Relaxed point defects in NiPdTi4V2 (Pmmm)

Each is one defect in a periodic cell, named by the atoms that it adds and removes. Nearby atoms may have rearranged, and its site needn't be the most stable one. Unless it was free, the lattice is the bulk crystal's, which may come from another functional.

One Ti vacancy (Ni8Pd8Ti31V16), relaxed in r2SCAN:
63
Lattice="-9.8522 0 0 4.9261 0 -9.7257 -4.9261 -9.8209 0" pbc="T T T"
Ti -7.461 -8.609 -9.694
Ti -2.398 -8.609 -9.695
Ni -4.929 -4.917 -9.718
Ni -0.003 -4.904 -9.718
Ti -2.535 -1.212 -9.694
Ti 2.528 -1.212 -9.695
Ni -0.003 0 -9.652
V -4.929 -7.454 -8.527
V -0.003 -7.224 -8.548
V -4.929 -2.597 -8.548
V -0.003 -2.367 -8.527
Pd -7.485 -7.424 -7.294
Pd -2.373 -7.425 -7.294
Ti -6.128 -5.025 -7.295
Ti -3.73 -5.026 -7.294
Ti -1.201 -4.796 -7.295
Ti 1.196 -4.795 -7.294
Pd -7.299 -2.396 -7.294
Pd -2.559 -2.397 -7.294
Ti -4.925 0 -7.295
Ti -1.345 0 -7.295
Ti 1.342 0 -7.294
V -4.929 -7.454 -6.062
V -0.003 -2.367 -6.062
V -9.855 -7.224 -6.041
V -4.929 -2.597 -6.041
Ti -7.461 -8.609 -4.895
Ti -2.397 -8.609 -4.894
Ni -4.929 -4.917 -4.871
Ni -0.003 -4.904 -4.871
Ti -7.324 -1.212 -4.894
Ti -2.534 -1.212 -4.895
Ni -0.003 0 -4.937
Ti -7.367 -6.13 -4.843
Ti -2.491 -6.13 -4.843
Ti -7.417 -3.691 -4.843
Ti -2.441 -3.691 -4.843
Ni -4.929 0 -4.771
V -9.855 -7.367 -3.669
V -4.929 -7.378 -3.681
V -4.929 -2.454 -3.669
V -0.003 -2.443 -3.681
Ti -1.194 0 -2.488
Ti 1.188 0 -2.486
Pd -7.392 -7.372 -2.432
Pd -2.466 -7.372 -2.431
Ti -11.039 -4.91 -2.431
Ti -8.672 -4.91 -2.432
Ti -6.113 -4.911 -2.431
Ti -3.746 -4.911 -2.432
Pd -7.392 -2.449 -2.431
Pd -2.466 -2.449 -2.432
Ti -6.12 0 -2.375
Ti -3.738 0 -2.377
V -9.855 -7.378 -1.182
V -4.929 -7.366 -1.194
V -9.855 -2.455 -1.194
V -4.929 -2.443 -1.182
Ni -0.003 0 -0.092
Ti -12.293 -6.13 -0.02
Ti -7.417 -6.13 -0.02
Ti -7.367 -3.691 -0.02
Ti -2.491 -3.691 -0.02
